Relaxed structures from a DFT study of the coincidence interface of CoAl(110) with Si-terminated 3C-SiC(111)

They can include metastable forms and reference structures, such as a clean host or a free molecule. Learned potentials proposed many of the starting structures, and made any amorphous part.

A slab (Al56C44Co56Si44, net moment 1.1 μB), relaxed in r2SCAN with the first 38 atoms held:
200
Lattice="0 7.9847 0 -11.2921 0 0 0 0 35.5033" pbc="T T F"
Si -11.188 0.045 16.415
Si -6.07 1.522 16.439
Si -9.134 2.208 16.436
Si -0.865 2.932 16.441
Si -3.974 3.649 16.432
Si -10.122 5.13 16.423
Si -8.123 7.303 16.45
Si -2.944 0.818 16.46
Si -7.078 4.422 16.453
Si -1.915 5.816 16.468
Si -5.025 6.599 16.56
C -10.834 1.752 17.028
C -8.781 3.946 16.972
C -4.68 0.401 17.107
C -7.771 1.037 17.074
C -2.584 2.525 17.062
C -5.688 3.203 17.099
C -0.516 4.694 17.092
C -6.774 6.158 17.12
C -9.86 6.858 17.094
C -1.639 7.537 17.079
C -3.655 5.357 17.232
Co -10.761 5.861 18.827
Co -5.13 1.89 18.87
Al -9.284 3.845 18.93
Co -2.365 6.054 18.852
Al -6.525 7.849 18.901
Al -9.372 7.861 18.889
Al -0.927 0.012 18.963
Co -7.895 1.794 18.975
Co -10.766 1.88 19.021
Co -2.351 2.011 19.016
Al -6.412 3.841 18.997
Al -0.85 3.896 18.967
Al -3.637 3.96 18.991
Co -7.697 5.817 18.959
Co -5.023 5.899 19.028
Al -3.747 7.963 18.977
Al -6.863 3.97 6.256
Al -3.959 3.954 6.295
Al -1.163 3.847 6.444
Al -9.701 3.927 6.421
Al -9.66 7.859 6.366
Al -6.785 7.884 6.365
Al -3.996 0.014 6.539
Al -1.209 0.058 6.525
Co -8.299 1.937 6.614
Co -5.332 5.94 6.62
Co -2.47 5.945 6.574
Co -5.546 1.911 6.687
Co -11.096 5.904 6.767
Co -8.2 5.957 6.803
Co -10.886 1.781 7.314
Co -2.687 2.131 7.378
Si -5.984 1.37 8.831
Si -9.034 2.106 8.839
Si -10.151 5.049 8.845
Si -1.9 5.719 8.797
Si -4.986 6.394 8.842
Si -0.889 2.82 8.95
Si -3.98 3.505 8.918
Si -7.044 4.323 8.855
Si -8.049 7.105 8.879
Si -11.122 7.854 8.902
Si -2.927 0.561 9.003
C -4.656 0.133 9.54
C -7.703 0.876 9.484
C -10.784 1.626 9.483
C -2.602 2.32 9.531
C -5.693 3.09 9.527
C -8.766 3.831 9.494
C -0.562 4.537 9.529
C -3.606 5.231 9.516
C -6.68 5.988 9.591
C -9.77 6.721 9.579
C -1.55 7.407 9.556
Si -4.658 0.175 11.432
Si -7.721 0.915 11.398
Si -10.802 1.654 11.396
Si -2.604 2.364 11.432
Si -5.683 3.107 11.417
Si -8.758 3.834 11.389
Si -0.552 4.549 11.414
Si -3.62 5.267 11.415
Si -6.693 6.001 11.448
Si -9.781 6.729 11.444
Si -1.566 7.44 11.441
C -9.448 0.473 12.028
C -1.229 1.193 12.024
C -4.319 1.91 12.035
C -7.398 2.644 12.022
C -10.473 3.37 12.017
C -2.264 4.083 12.04
C -5.33 4.82 12.066
C -8.418 5.542 12.052
C -0.213 6.261 12.056
C -3.288 6.987 12.064
C -6.368 7.72 12.073
Si -9.457 0.492 13.92
Si -1.236 1.22 13.923
Si -4.32 1.934 13.932
Si -7.4 2.665 13.919
Si -10.469 3.389 13.914
Si -2.26 4.106 13.929
Si -8.424 5.562 13.932
Si -0.22 6.281 13.935
Si -5.336 4.847 13.953
Si -3.297 7.014 13.964
Si -6.373 7.743 13.963
C -11.183 0.024 14.532
C -9.111 2.205 14.533
C -0.891 2.942 14.54
C -10.144 5.114 14.539
C -2.951 0.762 14.558
C -6.037 1.484 14.552
C -3.976 3.659 14.557
C -7.049 4.387 14.561
C -1.943 5.819 14.577
C -5.007 6.56 14.631
C -8.103 7.286 14.561
Al -9.321 1.878 20.936
Al -6.494 1.88 20.935
Co -10.733 3.899 20.931
Co -7.9 3.868 20.928
Al -9.324 5.878 20.874
Al -0.861 5.912 20.887
Co -10.741 7.877 20.937
Co -7.916 7.853 20.94
Al -3.713 1.912 20.959
Al -0.865 1.916 20.965
Co -5.062 3.904 20.978
Co -2.269 3.921 20.972
Al -6.487 5.877 20.994
Al -3.66 5.92 20.98
Co -5.115 7.883 20.955
Co -2.283 7.926 20.951
Co -10.732 1.902 22.943
Co -7.916 1.895 22.938
Co -5.097 1.899 22.947
Al -9.325 3.894 22.937
Al -0.848 3.905 22.949
Co -10.734 5.891 22.917
Co -7.925 5.879 22.939
Co -2.255 5.905 22.939
Al -9.327 7.879 22.936
Al -0.851 7.891 22.944
Co -2.269 1.904 22.955
Al -6.505 3.891 22.957
Al -3.673 3.902 22.971
Co -5.087 5.893 22.971
Al -6.513 7.882 22.955
Al -3.684 7.894 22.96
Al -9.327 1.899 24.945
Al -0.851 1.9 24.948
Co -10.735 3.9 24.943
Co -7.918 3.892 24.946
Co -2.263 3.896 24.949
Al -9.328 5.891 24.941
Al -6.51 5.891 24.95
Al -0.851 5.894 24.942
Co -10.734 7.885 24.94
Co -7.918 7.89 24.943
Co -2.264 7.89 24.947
Al -6.505 1.899 24.95
Al -3.681 1.9 24.953
Co -5.093 3.897 24.953
Al -3.672 5.894 24.953
Co -5.093 7.888 24.951
Co -10.736 1.9 26.917
Co -7.916 1.9 26.92
Co -5.092 1.9 26.919
Co -2.266 1.899 26.92
Co -10.736 5.893 26.918
Co -7.916 5.893 26.916
Co -5.091 5.892 26.92
Co -2.265 5.892 26.917
Al -9.326 3.896 26.99
Al -6.505 3.896 26.992
Al -3.678 3.896 26.992
Al -0.853 3.897 26.99
Al -9.326 7.888 26.988
Al -6.504 7.888 26.99
Al -3.678 7.888 26.992
Al -0.854 7.888 26.989
Al -9.321 1.899 29.002
Al -6.509 1.899 29.002
Al -3.673 1.899 29.002
Al -0.86 1.899 29.002
Co -10.736 3.889 28.975
Co -7.915 3.902 28.974
Co -5.091 3.888 28.975
Co -2.266 3.903 28.974
Al -9.33 5.892 29.001
Al -6.498 5.892 29.002
Al -3.684 5.892 29.002
Al -0.85 5.892 29.001
Co -10.736 7.895 28.973
Co -7.915 7.881 28.973
Co -5.091 7.896 28.973
Co -2.266 7.88 28.973
